Relaxed crystal structures

Ti3GeO8 (C222), relaxed in r2SCAN+U:
{"group": "C222", "cell": {"a": 5.303, "b": 9.578, "c": 5.304}, "sites": [["Ti", "2a", 0, 0, 0], ["Ti", "4k", 0.25, 0.25, 0.7495], ["Ge", "2c", 0.5, 0, 0.5], ["O", "4g", 0, 0.2045, 0], ["O", "4h", 0, 0.3012, 0.5], ["O", "8l", 0.247, 0.4591, 0.7454]]}

Ti5Nb2O14 (Cmm2), relaxed in r2SCAN+U:
{"group": "Cmm2", "cell": {"a": 6.572, "b": 6.639, "c": 21.131}, "sites": [["Ti", "2a", 0, 0, 0], ["Ti", "2a", 0, 0, 0.1395], ["Ti", "2a", 0, 0, 0.2844], ["Ti", "2a", 0, 0, 0.4242], ["Ti", "2a", 0, 0, 0.5694], ["Ti", "2a", 0, 0, 0.7095], ["Ti", "2a", 0, 0, 0.8556], ["Ti", "2b", 0, 0.5, 0.073], ["Ti", "2b", 0, 0.5, 0.3568], ["Ti", "2b", 0, 0.5, 0.6413], ["Nb", "2b", 0, 0.5, 0.2147], ["Nb", "2b", 0, 0.5, 0.4988], ["Nb", "2b", 0, 0.5, 0.7816], ["Nb", "2b", 0, 0.5, 0.9318], ["O", "4d", 0.1931, 0, 0.3575], ["O", "4d", 0.1932, 0, 0.642], ["O", "4d", 0.1942, 0, 0.0734], ["O", "4d", 0.1943, 0, 0.2155], ["O", "4d", 0.1944, 0, 0.5], ["O", "4d", 0.1943, 0, 0.9238], ["O", "4d", 0.1949, 0, 0.7838], ["O", "4e", 0, 0.2964, 0.4315], ["O", "4e", 0, 0.2956, 0.7157], ["O", "4e", 0, 0.2969, 0.2843], ["O", "4e", 0, 0.2977, 0.1467], ["O", "4e", 0, 0.2977, 0.5688], ["O", "4e", 0, 0.3012, 0.996], ["O", "4e", 0, 0.3027, 0.8545]]}
